Relaxed structures from a DFT study of an adatom of O on free-standing monolayer 1T-ZrS2

They can include metastable forms and reference structures, such as a clean host or a free molecule. Learned potentials proposed many of the starting structures, and made any amorphous part.

A slab (OS72Zr36, charge +2), relaxed in HSE06:
109
Lattice="22.0655 0 0 -11.0328 19.1093 0 0 0 19" pbc="T T F"
S 7.309 16.96 7.749
S 16.399 1.161 7.886
S 9.203 13.623 7.889
S 5.512 13.72 8.003
S 3.602 17.02 7.995
S 18.409 4.249 8.137
S 1.821 13.788 8.108
S 12.885 13.815 8.132
S 20.385 0.999 8.176
S 12.798 1.117 8.158
S 0.063 4.228 8.235
S 14.667 4.256 8.184
S -1.806 7.424 8.182
S 1.875 7.403 8.246
S 12.842 7.414 8.225
S 16.541 7.427 8.173
S 7.366 10.527 8.167
S -3.667 10.62 8.175
S 0.012 10.603 8.179
S 3.698 10.564 8.187
S 11.018 10.573 8.186
S 14.704 10.608 8.171
S -5.504 13.83 8.177
S -1.842 13.815 8.175
S -7.337 17.05 8.228
S -3.683 17.03 8.239
S -0.036 17.027 8.178
S 11.06 17.154 8.172
S 1.88 1.086 8.34
S 5.531 1.098 8.33
S 9.185 1.097 8.291
S 3.714 4.242 8.334
S 11.009 4.251 8.293
S 5.542 7.41 8.299
S 9.184 7.412 8.298
S 7.357 4.25 8.355
Zr 18.224 0.069 9.015
Zr 9.174 15.75 9.014
Zr 5.485 15.911 9.252
Zr 14.602 0.027 9.431
Zr 7.327 12.631 9.438
Zr 3.655 12.733 9.523
Zr 1.82 15.909 9.519
Zr -1.838 3.185 9.572
Zr 16.535 3.24 9.557
Zr -3.657 6.382 9.574
Zr 14.714 6.39 9.62
Zr 12.892 9.547 9.619
Zr -5.502 9.561 9.594
Zr -1.835 9.556 9.614
Zr 1.83 9.554 9.628
Zr -7.332 12.749 9.569
Zr -3.673 12.741 9.611
Zr -0.008 12.734 9.588
Zr 11.076 12.7 9.556
Zr -9.19 15.924 9.565
Zr -5.512 15.927 9.645
Zr -1.844 15.917 9.621
Zr 7.362 0.003 9.729
Zr 12.862 3.214 9.698
Zr 0.005 6.37 9.651
Zr 3.683 6.373 9.736
Zr 11.031 6.368 9.725
Zr 5.492 9.525 9.691
Zr 9.217 9.532 9.706
Zr -0.038 19.104 9.679
Zr 3.731 0.01 9.754
Zr 0.12 0.067 9.794
Zr 1.874 3.224 9.76
Zr 5.539 3.198 9.815
Zr 9.198 3.191 9.775
Zr 7.363 6.37 9.78
S 7.442 15.043 10.744
S 5.693 18.038 10.737
S 18.357 1.907 10.796
S 10.835 14.944 10.792
S 3.776 14.922 10.858
S 14.77 2.042 10.97
S -1.866 5.271 11.031
S 16.573 5.269 11.018
S -3.677 8.48 11.028
S 14.726 8.502 11.049
S -5.526 11.685 11.025
S -1.826 11.685 11.036
S 1.87 11.718 11.012
S 12.853 11.718 11.015
S 5.558 11.772 10.982
S 9.157 11.774 10.975
S -7.399 14.857 11.025
S 0.049 14.871 11.009
S 1.936 18.037 10.974
S 11.08 2.098 11.139
S -0.048 2.173 11.134
S 12.918 5.313 11.113
S -0.005 8.503 11.063
S 3.667 8.539 11.123
S 7.359 8.546 11.146
S 11.063 8.53 11.115
S -3.67 14.853 11.058
S 8.373 17.583 11.111
S -9.169 17.976 11.129
S -5.494 18.009 11.149
S -1.804 18.016 11.115
S 3.678 2.121 11.205
S 7.382 2.103 11.204
S 1.817 5.344 11.156
S 5.514 5.339 11.208
S 9.225 5.324 11.193
O 9.707 18.329 11.251

A slab (OS72Zr36), relaxed in HSE06:
109
Lattice="22.0655 0 0 -11.0328 19.1093 0 0 0 19" pbc="T T F"
S -3.677 10.608 7.647
S -1.836 13.799 7.633
S 0.008 16.989 7.644
S 5.534 1.1 7.701
S 9.194 1.073 7.666
S 12.878 1.064 7.661
S 16.565 1.055 7.714
S 7.334 4.246 7.706
S 14.716 4.244 7.671
S 18.402 4.238 7.714
S 11.025 4.252 7.67
S -1.83 7.417 7.681
S 1.831 7.417 7.691
S 5.511 7.426 7.69
S 9.187 7.436 7.684
S 12.863 7.435 7.672
S 16.55 7.427 7.664
S 0.003 10.609 7.652
S 3.68 10.616 7.667
S 7.358 10.625 7.691
S 11.023 10.634 7.708
S 14.702 10.611 7.671
S -5.529 13.799 7.657
S 1.847 13.801 7.651
S 5.526 13.815 7.692
S 12.848 13.764 7.703
S -7.392 17.007 7.742
S -3.682 16.997 7.655
S 3.696 16.985 7.68
S 0.014 4.221 7.761
S 3.652 4.22 7.761
S 9.206 13.837 7.764
S 7.385 16.987 7.763
S 1.745 1.001 7.945
S 20.304 1.017 7.923
S 11.037 17.099 7.945
Zr 11.048 0.002 9.082
Zr 14.717 0.001 9.116
Zr 3.764 0.065 9.112
Zr 9.201 3.189 9.114
Zr 12.872 3.185 9.094
Zr 16.544 3.188 9.131
Zr -3.675 6.364 9.118
Zr -0.014 6.372 9.15
Zr 3.664 6.376 9.124
Zr 7.357 6.379 9.122
Zr 11.036 6.368 9.112
Zr 14.711 6.369 9.096
Zr -5.511 9.541 9.087
Zr 9.187 9.548 9.124
Zr 12.872 9.546 9.117
Zr -1.839 9.555 9.089
Zr 1.836 9.556 9.1
Zr 5.509 9.56 9.108
Zr -7.333 12.71 9.122
Zr -3.67 12.738 9.067
Zr 0.004 12.737 9.074
Zr 3.676 12.742 9.1
Zr 7.344 12.748 9.126
Zr 12.856 15.817 9.11
Zr -5.51 15.921 9.098
Zr -1.833 15.919 9.065
Zr 1.838 15.925 9.087
Zr -3.64 19.104 9.117
Zr 18.392 0.014 9.199
Zr 5.528 3.22 9.194
Zr 20.217 3.176 9.198
Zr 11.009 12.71 9.197
Zr 5.508 15.937 9.151
Zr 1.819 3.199 9.256
Zr 9.172 15.935 9.259
Zr -10.993 19.087 9.619
S 11.039 2.117 10.53
S 14.689 2.128 10.546
S 9.199 5.31 10.548
S 12.872 5.307 10.533
S 16.535 5.324 10.547
S -3.679 8.512 10.531
S -0.005 8.521 10.544
S 3.671 8.51 10.546
S 11.033 8.486 10.549
S 14.719 8.49 10.534
S -5.493 11.672 10.527
S -1.839 11.687 10.509
S 1.828 11.685 10.524
S 5.499 11.675 10.547
S -7.315 14.828 10.548
S -3.661 14.854 10.509
S -0.007 14.86 10.508
S 3.65 14.854 10.544
S -5.463 18.031 10.548
S -1.821 18.032 10.523
S 1.821 18.041 10.527
S 3.717 2.11 10.63
S 7.385 2.114 10.565
S 18.338 2.153 10.617
S 5.521 5.336 10.583
S -1.861 5.365 10.59
S 1.844 5.366 10.611
S 7.347 8.497 10.554
S 9.171 11.66 10.585
S 12.894 11.655 10.568
S 7.308 14.83 10.614
S 11.066 14.836 10.631
S 5.456 18.04 10.59
S -0.037 2.31 10.741
S 9.016 17.988 10.743
S -8.815 17.828 10.843
O -10.155 18.609 11.367

A slab (OS72Zr36, charge -1, net moment 1 μB), relaxed in r2SCAN+rVV10:
109
Lattice="22.0701 0 0 -11.035 19.1132 0 0 0 19" pbc="T T F"
S -3.672 10.606 7.633
S -5.526 13.801 7.639
S -1.83 13.799 7.621
S 1.855 13.8 7.65
S -3.68 16.999 7.638
S 0.014 16.991 7.632
S 5.54 1.1 7.686
S 9.202 1.075 7.654
S 12.885 1.063 7.653
S 16.57 1.055 7.704
S 7.342 4.25 7.701
S 14.721 4.243 7.664
S 18.407 4.237 7.705
S 11.031 4.253 7.665
S -1.825 7.415 7.676
S 1.84 7.418 7.699
S 5.515 7.427 7.701
S 9.191 7.436 7.687
S 12.868 7.434 7.665
S 16.557 7.424 7.654
S 0.011 10.607 7.65
S 3.687 10.614 7.678
S 7.36 10.623 7.7
S 11.026 10.63 7.701
S 14.705 10.607 7.654
S 5.531 13.811 7.698
S 12.853 13.766 7.686
S -7.389 17.008 7.718
S 3.701 16.987 7.675
S 0.017 4.224 7.756
S 3.656 4.225 7.759
S 9.205 13.835 7.757
S 7.386 16.987 7.755
S 1.75 1.009 7.921
S 20.309 1.017 7.905
S 11.037 17.094 7.92
Zr 11.046 0.004 9.081
Zr 14.717 0.002 9.118
Zr 3.764 0.065 9.106
Zr 9.203 3.191 9.119
Zr 12.872 3.188 9.098
Zr 16.545 3.191 9.132
Zr -3.678 6.368 9.119
Zr 3.673 6.376 9.148
Zr 7.363 6.377 9.142
Zr 11.037 6.37 9.12
Zr 14.711 6.373 9.099
Zr 9.194 9.548 9.142
Zr 12.874 9.549 9.12
Zr 16.555 9.545 9.082
Zr -1.842 9.56 9.092
Zr 1.837 9.557 9.116
Zr 5.516 9.558 9.134
Zr -7.336 12.714 9.11
Zr -3.675 12.743 9.06
Zr 0.002 12.741 9.078
Zr 3.677 12.744 9.115
Zr 7.35 12.745 9.147
Zr 12.861 15.822 9.105
Zr -5.515 15.927 9.094
Zr -1.838 15.925 9.059
Zr 1.835 15.929 9.091
Zr -3.643 19.11 9.11
Zr 18.395 0.012 9.195
Zr 5.534 3.217 9.195
Zr 20.222 3.177 9.196
Zr -0.013 6.374 9.157
Zr 11.017 12.712 9.194
Zr 5.509 15.937 9.156
Zr 1.827 3.199 9.26
Zr 9.179 15.932 9.258
Zr -10.991 19.088 9.594
S 11.04 2.117 10.545
S 12.875 5.309 10.549
S -3.684 8.515 10.541
S 14.722 8.495 10.546
S -5.497 11.678 10.529
S -1.844 11.691 10.519
S 1.823 11.69 10.545
S -3.665 14.859 10.514
S -0.011 14.866 10.519
S -1.826 18.035 10.529
S 1.82 18.047 10.54
S 3.713 2.106 10.643
S 7.384 2.112 10.578
S 14.692 2.129 10.558
S 18.344 2.152 10.624
S 5.52 5.331 10.608
S 9.202 5.31 10.572
S 16.538 5.326 10.559
S -1.864 5.363 10.601
S 1.84 5.361 10.632
S -0.011 8.523 10.563
S 3.669 8.512 10.578
S 7.35 8.499 10.586
S 11.038 8.49 10.572
S 5.498 11.681 10.577
S 9.178 11.668 10.607
S 12.897 11.664 10.577
S -7.319 14.83 10.555
S 7.312 14.84 10.63
S 11.067 14.845 10.641
S 3.649 14.862 10.562
S -5.467 18.037 10.555
S 5.459 18.046 10.6
S -0.04 2.299 10.743
S 9.025 17.998 10.742
S -8.829 17.84 10.824
O -10.169 18.618 11.379

A slab (OS72Zr36, charge -2), relaxed in r2SCAN+rVV10:
109
Lattice="22.0701 0 0 -11.035 19.1132 0 0 0 19" pbc="T T F"
S 9.175 1.051 7.203
S 12.895 1.05 7.201
S 7.312 4.222 7.226
S 11.035 4.238 7.171
S 14.758 4.222 7.222
S -1.819 7.405 7.244
S 1.821 7.405 7.245
S 5.497 7.421 7.202
S 9.187 7.437 7.17
S 12.882 7.438 7.169
S 16.574 7.421 7.199
S -3.671 10.623 7.177
S 0 10.61 7.176
S 3.672 10.622 7.178
S 7.356 10.643 7.198
S 14.714 10.644 7.197
S 11.035 10.671 7.22
S -5.531 13.837 7.243
S -1.847 13.81 7.176
S 1.847 13.81 7.176
S 5.532 13.836 7.242
S -3.711 16.988 7.245
S 0 16.983 7.18
S 3.712 16.987 7.243
S 5.451 1.037 7.359
S 16.621 1.036 7.356
S 0.001 4.198 7.416
S 3.623 4.203 7.359
S 18.45 4.202 7.356
S 9.207 13.879 7.354
S 12.864 13.879 7.353
S -7.399 17.017 7.415
S 7.399 17.016 7.415
S 1.695 0.98 7.789
S 20.379 0.977 7.791
S 11.035 17.162 7.791
Zr 9.19 3.179 8.622
Zr 12.88 3.179 8.62
Zr 7.347 6.37 8.621
Zr 11.035 6.372 8.6
Zr 14.724 6.37 8.618
Zr -5.514 9.559 8.614
Zr -1.839 9.552 8.634
Zr 1.84 9.552 8.635
Zr 5.515 9.559 8.616
Zr 9.192 9.567 8.617
Zr 12.878 9.566 8.616
Zr -3.683 12.745 8.634
Zr 0 12.743 8.604
Zr 3.683 12.745 8.634
Zr -1.843 15.931 8.636
Zr 1.843 15.931 8.635
Zr 0 19.111 8.618
Zr -3.66 6.356 8.693
Zr 3.661 6.356 8.697
Zr -7.361 12.766 8.691
Zr 7.361 12.766 8.691
Zr 11.035 12.764 8.749
Zr -3.7 19.107 8.697
Zr 3.7 19.107 8.694
Zr 5.5 3.176 8.757
Zr 16.571 3.175 8.752
Zr 0 6.357 8.759
Zr -5.53 15.935 8.758
Zr 5.53 15.936 8.757
Zr -1.812 3.152 8.94
Zr 1.814 3.152 8.942
Zr -9.212 15.968 8.938
Zr 9.212 15.967 8.94
Zr -7.399 19.108 8.942
Zr 7.4 19.108 8.941
S 12.864 5.317 10.05
S 11.036 8.484 10.048
Zr 0 0.001 10.062
S 7.413 2.132 10.13
S 11.036 2.126 10.061
S 14.659 2.132 10.126
S 9.208 5.317 10.051
S 5.553 5.355 10.129
S 16.518 5.354 10.126
S -3.687 8.537 10.083
S 3.687 8.538 10.086
S 7.359 8.496 10.059
S 14.712 8.495 10.057
S 0 8.562 10.11
S 9.176 11.63 10.123
S 12.895 11.63 10.123
S -5.486 11.653 10.082
S -1.827 11.688 10.061
S 1.827 11.689 10.061
S 5.486 11.654 10.083
S -3.621 14.833 10.109
S 3.621 14.833 10.109
S 0 14.852 10.062
S -1.798 18.038 10.086
S 1.8 18.038 10.085
S -1.875 5.455 10.233
S 1.874 5.456 10.235
S -7.249 14.763 10.232
S 7.248 14.763 10.232
S -5.374 18.009 10.235
S 5.373 18.009 10.233
S 3.772 2.178 10.33
S 18.299 2.179 10.327
S 11.035 14.758 10.325
S 0 2.599 10.565
S -8.785 17.815 10.564
S 8.785 17.815 10.565
O 0.001 0 11.831

A slab (OS72Zr36, charge -2), relaxed in r2SCAN+rVV10:
109
Lattice="22.0701 0 0 -11.035 19.1132 0 0 0 19" pbc="T T F"
S 9.175 1.049 7.192
S 12.899 1.049 7.193
S 7.311 4.221 7.214
S 11.037 4.238 7.158
S 14.762 4.221 7.215
S -1.817 7.404 7.239
S 1.82 7.404 7.239
S 5.496 7.421 7.191
S 9.189 7.439 7.157
S 12.885 7.439 7.158
S 16.577 7.421 7.192
S -3.669 10.624 7.171
S 0.002 10.61 7.17
S 3.673 10.624 7.171
S 7.358 10.646 7.191
S 14.716 10.646 7.191
S 11.037 10.674 7.213
S -5.531 13.837 7.239
S -1.845 13.81 7.17
S 1.849 13.81 7.17
S 5.534 13.838 7.239
S -3.712 16.987 7.24
S 0.002 16.982 7.172
S 3.716 16.988 7.24
S 5.448 1.035 7.353
S 16.625 1.035 7.354
S 0.001 4.195 7.417
S 3.62 4.2 7.353
S 18.453 4.2 7.354
S 9.209 13.881 7.352
S 12.864 13.881 7.352
S -7.4 17.017 7.417
S 7.403 17.017 7.417
S 1.694 0.977 7.795
S 20.379 0.978 7.796
S 11.037 17.16 7.795
Zr 9.192 3.179 8.608
Zr 12.882 3.179 8.608
Zr 7.349 6.371 8.607
Zr 11.037 6.372 8.586
Zr 14.725 6.371 8.608
Zr -5.513 9.559 8.606
Zr -1.838 9.552 8.629
Zr 1.841 9.552 8.629
Zr 5.516 9.559 8.606
Zr 9.194 9.567 8.607
Zr 12.88 9.566 8.607
Zr -3.681 12.745 8.629
Zr 0.002 12.743 8.598
Zr 3.684 12.745 8.629
Zr -1.842 15.931 8.63
Zr 1.845 15.931 8.63
Zr 0.002 19.11 8.608
Zr 5.502 3.176 8.748
Zr 16.571 3.176 8.749
Zr -3.659 6.356 8.689
Zr 3.663 6.356 8.688
Zr -7.36 12.766 8.688
Zr 7.363 12.766 8.688
Zr 11.037 12.763 8.747
Zr -3.699 19.107 8.689
Zr 3.702 19.107 8.69
Zr 0.002 6.357 8.755
Zr -5.528 15.936 8.755
Zr 5.532 15.936 8.756
Zr -1.813 3.153 8.945
Zr 1.816 3.153 8.943
Zr -9.211 15.967 8.943
Zr 9.214 15.967 8.943
Zr -7.396 19.109 8.943
Zr 7.399 19.109 8.944
S 11.036 2.127 10.049
S 9.21 5.317 10.037
S 12.863 5.317 10.038
S 7.36 8.495 10.047
S 11.037 8.482 10.037
S 14.713 8.495 10.048
Zr 0.001 0.001 10.075
S 7.417 2.134 10.119
S 14.656 2.134 10.12
S 5.556 5.356 10.118
S 16.517 5.356 10.12
S -3.686 8.539 10.077
S 3.689 8.539 10.077
S 0.002 8.564 10.104
S 9.177 11.626 10.118
S 12.897 11.626 10.118
S -5.483 11.652 10.077
S -1.825 11.689 10.055
S 1.828 11.688 10.055
S 5.487 11.652 10.077
S -3.618 14.832 10.104
S 3.621 14.832 10.105
S 0.002 14.852 10.056
S -1.796 18.038 10.078
S 1.799 18.038 10.078
S -1.874 5.459 10.231
S 1.878 5.459 10.231
S -7.244 14.76 10.23
S 7.248 14.76 10.231
S -5.368 18.009 10.231
S 5.371 18.009 10.232
S 3.778 2.181 10.326
S 18.296 2.181 10.328
S 11.037 14.754 10.326
S 0.002 2.601 10.568
S -8.782 17.814 10.567
S 8.785 17.814 10.568
O 0.001 0 11.843

A slab (OS72Zr36), relaxed in r2SCAN+rVV10:
109
Lattice="22.0701 0 0 -11.035 19.1132 0 0 0 19" pbc="T T F"
S 20.198 1.136 7.647
S 1.824 1.067 7.707
S 0.011 4.284 7.717
S 3.682 4.253 7.742
S 18.362 4.277 7.729
S 11.12 16.997 7.679
S 9.214 1.045 7.783
S 12.896 1.041 7.798
S 16.604 1.019 7.785
S 5.522 1.059 7.753
S 7.361 4.246 7.76
S 11.041 4.243 7.757
S 14.724 4.242 7.755
S 5.507 7.432 7.79
S 9.191 7.44 7.778
S 12.873 7.447 7.758
S -1.843 7.464 7.765
S 1.841 7.462 7.782
S 16.546 7.454 7.758
S -3.677 10.64 7.79
S 7.324 10.578 7.823
S 14.706 10.634 7.77
S 0.005 10.658 7.831
S 11.006 10.658 7.807
S -5.512 13.81 7.79
S -1.813 13.809 7.841
S 12.842 13.796 7.792
S -7.337 16.989 7.758
S -3.655 16.983 7.798
S 3.678 10.664 7.87
S 1.87 13.814 7.922
S 0.042 16.967 7.863
S 9.092 13.901 7.966
S 7.207 16.86 7.951
S 5.525 13.918 8.066
S 3.811 16.887 8.054
Zr 22.001 0.023 9.136
Zr -1.849 3.214 9.107
Zr 1.831 3.184 9.146
Zr 3.663 0.016 9.172
Zr 7.362 0.001 9.217
Zr 5.517 3.18 9.19
Zr 9.206 3.179 9.199
Zr 12.898 3.17 9.205
Zr 16.555 3.166 9.194
Zr -0.009 6.385 9.194
Zr 3.663 6.356 9.211
Zr 7.357 6.353 9.216
Zr 11.045 6.352 9.189
Zr 14.717 6.372 9.195
Zr 18.384 6.38 9.194
Zr -5.52 9.564 9.216
Zr -1.844 9.569 9.23
Zr 12.871 9.568 9.198
Zr 7.327 12.616 9.238
Zr -7.361 12.749 9.213
Zr -3.678 12.753 9.246
Zr -9.156 15.939 9.201
Zr -5.499 15.941 9.224
Zr 9.305 16.155 9.18
Zr 3.721 19.083 9.237
Zr 7.462 19.094 9.221
Zr 11.053 0.001 9.254
Zr 5.483 9.508 9.28
Zr 9.219 9.521 9.265
Zr 1.824 9.567 9.252
Zr 0.001 12.762 9.329
Zr 11.016 12.771 9.287
Zr -1.816 15.934 9.278
Zr 3.668 12.754 9.382
Zr 1.886 15.954 9.366
Zr 5.666 15.898 9.808
O 9.254 18.172 9.854
S -0.029 2.109 10.577
S 3.654 2.129 10.613
S 7.351 2.134 10.64
S 18.447 2.126 10.616
S -1.845 5.301 10.61
S 1.82 5.285 10.626
S 5.509 5.291 10.644
S 9.206 5.302 10.642
S 12.88 5.317 10.634
S 16.557 5.309 10.629
S 14.704 8.497 10.64
S -9.258 18.098 10.597
S -5.543 18.076 10.641
S 11.042 2.148 10.657
S 14.73 2.169 10.656
S -3.693 8.493 10.653
S -0.019 8.479 10.669
S 3.652 8.453 10.693
S 7.362 8.455 10.682
S 11.057 8.477 10.66
S 9.22 11.637 10.703
S -5.537 11.684 10.663
S -1.87 11.668 10.706
S 12.875 11.686 10.67
S -7.362 14.88 10.655
S -3.698 14.875 10.688
S 11.047 14.944 10.656
S -1.849 18.078 10.687
S 1.848 18.112 10.735
S 1.809 11.641 10.764
S 5.504 11.585 10.765
S -0.037 14.873 10.762
S 5.557 18.28 10.795
S 3.574 14.831 10.91
S 7.813 16.007 11.333
S 6.869 14.164 11.353

A slab (OS72Zr36), relaxed in HSE06:
109
Lattice="22.0655 0 0 -11.0328 19.1093 0 0 0 19" pbc="T T F"
S 1.829 1.066 7.746
S 20.206 1.146 7.673
S 11.04 4.235 7.733
S 14.732 4.239 7.744
S 0.015 4.28 7.749
S 18.372 4.277 7.746
S 9.188 7.435 7.743
S 12.881 7.448 7.735
S 11.131 17 7.708
S 9.205 1.036 7.784
S 12.897 1.035 7.787
S 16.611 1.019 7.787
S 5.516 1.051 7.781
S 3.676 4.243 7.76
S 7.351 4.234 7.751
S 5.498 7.422 7.77
S -1.839 7.462 7.784
S 1.835 7.453 7.789
S 16.556 7.457 7.762
S -3.672 10.643 7.806
S 7.322 10.579 7.789
S 14.714 10.643 7.773
S 0 10.655 7.835
S 3.669 10.659 7.849
S 11.014 10.665 7.785
S -5.507 13.815 7.818
S 12.85 13.807 7.809
S -7.332 16.989 7.8
S -3.661 16.978 7.824
S -1.817 13.808 7.854
S 1.864 13.813 7.911
S 0.036 16.96 7.863
S 9.095 13.91 7.962
S 7.212 16.857 7.958
S 5.525 13.923 8.051
S 3.818 16.882 8.051
Zr -1.846 3.217 9.136
Zr 11.047 6.349 9.146
Zr 3.663 0.017 9.207
Zr 7.362 0.001 9.233
Zr 11.054 0 9.24
Zr 21.995 0.025 9.157
Zr 1.833 3.183 9.176
Zr 5.519 3.179 9.197
Zr 9.207 3.177 9.177
Zr 12.9 3.167 9.177
Zr 16.556 3.166 9.188
Zr -3.683 6.381 9.203
Zr -0.006 6.386 9.209
Zr 3.663 6.353 9.207
Zr 7.358 6.351 9.183
Zr 14.717 6.371 9.175
Zr 5.481 9.502 9.24
Zr 9.22 9.517 9.217
Zr -5.516 9.563 9.218
Zr -1.841 9.569 9.239
Zr 1.824 9.566 9.241
Zr 12.871 9.567 9.174
Zr 7.326 12.609 9.208
Zr -7.357 12.748 9.224
Zr -9.15 15.938 9.234
Zr 9.306 16.159 9.188
Zr 3.726 19.078 9.226
Zr 7.465 19.089 9.221
Zr -3.675 12.752 9.262
Zr 0.005 12.761 9.323
Zr 11.014 12.769 9.269
Zr -5.493 15.939 9.255
Zr -1.811 15.931 9.285
Zr 3.672 12.751 9.351
Zr 1.891 15.95 9.352
Zr 5.665 15.892 9.802
O 9.251 18.166 9.852
S -0.028 2.11 10.598
S 3.664 2.137 10.631
S 7.363 2.143 10.633
S 18.436 2.123 10.618
S 11.045 2.152 10.628
S 14.723 2.169 10.632
S -1.845 5.308 10.621
S 1.83 5.294 10.633
S 5.521 5.301 10.626
S 9.21 5.307 10.601
S 12.873 5.317 10.596
S 16.545 5.309 10.616
S 7.365 8.457 10.633
S 11.049 8.473 10.613
S 14.694 8.492 10.618
S -9.257 18.095 10.621
S -3.693 8.494 10.652
S -0.01 8.486 10.667
S 3.664 8.459 10.666
S 1.82 11.641 10.74
S 5.507 11.58 10.722
S 9.212 11.624 10.662
S -5.535 11.677 10.666
S -1.86 11.668 10.705
S 12.864 11.675 10.652
S -7.358 14.87 10.673
S -3.686 14.87 10.7
S 11.037 14.934 10.654
S -5.531 18.075 10.662
S -1.836 18.078 10.683
S 1.851 18.108 10.713
S -0.027 14.869 10.751
S 5.557 18.277 10.781
S 3.572 14.818 10.884
S 6.858 14.151 11.323
S 7.792 15.991 11.327

A slab (OS72Zr36, charge +2), relaxed in HSE06:
109
Lattice="22.0655 0 0 -11.0328 19.1093 0 0 0 19" pbc="T T F"
S 16.537 1.04 7.835
S 12.687 1.147 7.831
S 20.34 1.162 7.769
S 18.385 4.3 7.823
S 9.221 13.642 7.823
S 0.056 4.293 7.894
S 14.649 4.266 7.889
S 12.84 7.426 7.923
S -1.818 7.484 7.888
S 1.867 7.453 7.931
S 16.539 7.475 7.876
S 7.355 10.485 7.879
S 3.682 10.635 7.943
S 11.042 10.581 7.924
S 14.709 10.643 7.935
S -3.671 10.672 7.937
S 0.018 10.668 7.944
S 5.523 13.766 7.901
S 7.415 16.972 7.933
S 1.856 1.068 7.999
S 9.158 1.064 8.05
S 3.703 4.237 7.994
S 7.343 4.212 8.033
S 10.988 4.231 7.992
S 5.518 7.383 7.959
S 9.185 7.369 7.954
S -5.512 13.842 7.991
S -1.829 13.84 7.988
S 1.872 13.845 7.983
S 12.869 13.807 7.967
S -7.369 17.018 8.039
S -3.69 17.011 8.046
S 0.007 17.014 8.025
S 3.814 17.018 8.042
S 10.995 17.021 8.011
S 5.492 1.056 8.063
Zr 14.449 0.177 9.063
Zr 18.507 0.17 9.052
Zr 16.548 3.251 9.246
Zr 9.207 15.66 9.179
Zr -1.82 3.3 9.261
Zr -3.673 6.428 9.277
Zr 0.009 6.421 9.333
Zr 14.726 6.401 9.3
Zr -5.506 9.588 9.346
Zr -1.833 9.594 9.348
Zr 7.356 12.592 9.267
Zr 5.613 15.769 9.338
Zr 0.04 0.095 9.396
Zr 1.851 3.237 9.408
Zr 12.821 3.292 9.423
Zr 7.341 6.348 9.433
Zr 3.676 6.377 9.408
Zr 11.009 6.385 9.404
Zr 5.505 9.506 9.367
Zr 9.197 9.498 9.364
Zr 12.898 9.526 9.352
Zr 1.835 9.561 9.363
Zr 11.082 12.631 9.391
Zr 3.667 12.698 9.417
Zr -7.342 12.753 9.386
Zr -3.673 12.758 9.42
Zr 0.011 12.768 9.4
Zr -1.841 15.921 9.436
Zr 1.872 15.944 9.417
Zr 12.849 15.916 9.396
Zr 3.67 0.01 9.509
Zr 7.312 0.006 9.494
Zr 10.929 -0.001 9.491
Zr 5.504 3.193 9.491
Zr 9.166 3.193 9.496
Zr -5.532 15.927 9.462
O 9.181 18.64 10.354
S 18.385 2.14 10.626
S 14.742 2.061 10.67
S -1.861 5.339 10.732
S 16.565 5.303 10.713
S 7.399 14.63 10.728
S -0.052 2.197 10.78
S 1.803 5.346 10.819
S 12.912 5.339 10.819
S -3.674 8.496 10.759
S -0.005 8.514 10.787
S 3.665 8.503 10.816
S 7.355 8.493 10.82
S 11.049 8.489 10.813
S 14.73 8.484 10.775
S 5.541 11.637 10.779
S 9.189 11.623 10.768
S -5.519 11.675 10.819
S -1.821 11.689 10.821
S 1.853 11.686 10.83
S 12.88 11.651 10.821
S 10.96 14.831 10.776
S 0.051 14.891 10.85
S 3.768 14.894 10.818
S 1.951 18.154 10.752
S 7.34 2.129 10.926
S 11.059 2.145 10.874
S 3.631 2.152 10.896
S 5.497 5.332 10.879
S 9.2 5.332 10.877
S -7.398 14.856 10.853
S -3.672 14.865 10.872
S -5.545 18.043 10.926
S -1.84 18.042 10.918
S -9.299 18.062 10.863
S 6.518 17.805 11.111
S 8.557 17.403 11.231
